Relaxed structures: Pd(111) on Li2O(111) (antifluorite structure)

The metal film is strained to fit the substrate, and the learned potential PET-MAD placed it. DFT then relaxed the substrate's upper half and the film's two nearest planes, with the rest of the film rigid.

The substrate's slab alone (56 Li and 28 O atoms), relaxed in r2SCAN+rVV10:
84
Lattice="-1.6129 8.3807 0 -6.4515 -5.5872 0 0 0 29.2151" pbc="T T F"
Li -6.456 -3.728 5.5
Li -4.843 -0.935 5.5
Li -1.618 -0.935 5.5
Li -6.456 1.859 5.5
Li -3.231 1.859 5.5
Li -4.843 4.652 5.5
Li -1.618 4.652 5.5
O -6.455 -1.866 6.133
O -3.229 -1.866 6.133
O -4.842 0.928 6.133
O -1.616 0.928 6.133
O -6.455 3.721 6.133
O -3.229 3.721 6.133
O -1.616 6.515 6.133
Li -4.843 -2.796 6.797
Li -6.456 -0.002 6.797
Li -3.23 -0.002 6.797
Li -0.005 -0.002 6.797
Li -4.843 2.791 6.797
Li -1.617 2.791 6.797
Li -3.23 5.585 6.797
Li -6.452 -1.864 8.118
Li -3.226 -1.864 8.118
Li -4.839 0.929 8.118
Li -1.613 0.929 8.118
Li -6.452 3.723 8.118
Li -3.226 3.723 8.118
Li -1.613 6.516 8.118
O -4.837 -2.793 8.782
O -6.449 0 8.782
O -3.224 0 8.782
O -8.062 2.794 8.782
O -4.837 2.794 8.782
O -1.611 2.794 8.782
O -3.224 5.588 8.782
Li -6.452 -3.725 9.442
Li -4.839 -0.931 9.442
Li -1.613 -0.931 9.442
Li -6.452 1.862 9.442
Li -3.226 1.862 9.442
Li -4.839 4.656 9.442
Li -1.613 4.656 9.442
Li -4.839 -2.794 10.759
Li -6.452 0 10.759
Li -3.226 0 10.759
Li 0 0 10.759
Li -4.839 2.794 10.759
Li -1.613 2.794 10.759
Li -3.226 5.587 10.759
O -6.449 -3.725 11.419
O -4.836 -0.931 11.419
O -1.611 -0.931 11.419
O -6.449 1.863 11.419
O -3.224 1.863 11.419
O -4.836 4.656 11.419
O -1.611 4.656 11.419
Li -6.451 -1.86 12.083
Li -3.225 -1.86 12.083
Li -4.838 0.933 12.083
Li -1.612 0.934 12.083
Li -6.451 3.727 12.083
Li -3.225 3.727 12.083
Li -1.612 6.521 12.083
Li -6.454 -3.723 13.407
Li -4.841 -0.929 13.407
Li -1.615 -0.929 13.407
Li -6.454 1.865 13.407
Li -3.228 1.865 13.407
Li -4.841 4.658 13.407
Li -1.615 4.658 13.407
O -6.452 -1.858 14.068
O -3.226 -1.858 14.068
O -4.839 0.936 14.068
O -1.613 0.936 14.068
O -6.452 3.729 14.068
O -3.226 3.729 14.068
O -1.613 6.523 14.068
Li -4.839 -2.791 14.705
Li -6.452 0.003 14.705
Li -3.226 0.003 14.705
Li 0 0.003 14.705
Li -4.839 2.797 14.705
Li -1.613 2.797 14.705
Li -3.226 5.59 14.705

The strained film alone (36 Pd atoms), relaxed in r2SCAN+rVV10:
36
Lattice="-1.6129 8.3807 0 -6.4515 -5.5872 0 0 0 29.2151" pbc="T T F"
Pd -6.497 -4.792 17.096
Pd -4.346 -2.929 17.096
Pd -7.035 -1.998 17.096
Pd -2.196 -1.067 17.096
Pd -4.884 -0.136 17.096
Pd -7.572 0.795 17.096
Pd -2.734 1.727 17.096
Pd -5.422 2.658 17.096
Pd -3.271 4.52 17.096
Pd -5.424 -1.689 19.285
Pd -3.273 0.174 19.285
Pd -5.961 1.105 19.285
Pd -1.123 2.036 19.285
Pd -3.811 2.967 19.285
Pd -6.499 3.899 19.285
Pd -1.66 4.83 19.285
Pd -4.348 5.761 19.285
Pd -2.198 7.623 19.285
Pd -5.961 -3.241 21.441
Pd -3.81 -1.378 21.441
Pd -6.498 -0.447 21.441
Pd -1.66 0.484 21.441
Pd -4.348 1.415 21.441
Pd -7.036 2.347 21.441
Pd -2.197 3.278 21.441
Pd -4.885 4.209 21.441
Pd -2.735 6.071 21.441
Pd -6.498 -4.793 23.688
Pd -4.348 -2.93 23.688
Pd -7.036 -1.999 23.688
Pd -2.197 -1.068 23.688
Pd -4.885 -0.137 23.688
Pd -7.574 0.794 23.688
Pd -2.735 1.726 23.688
Pd -5.423 2.657 23.688
Pd -3.273 4.519 23.688
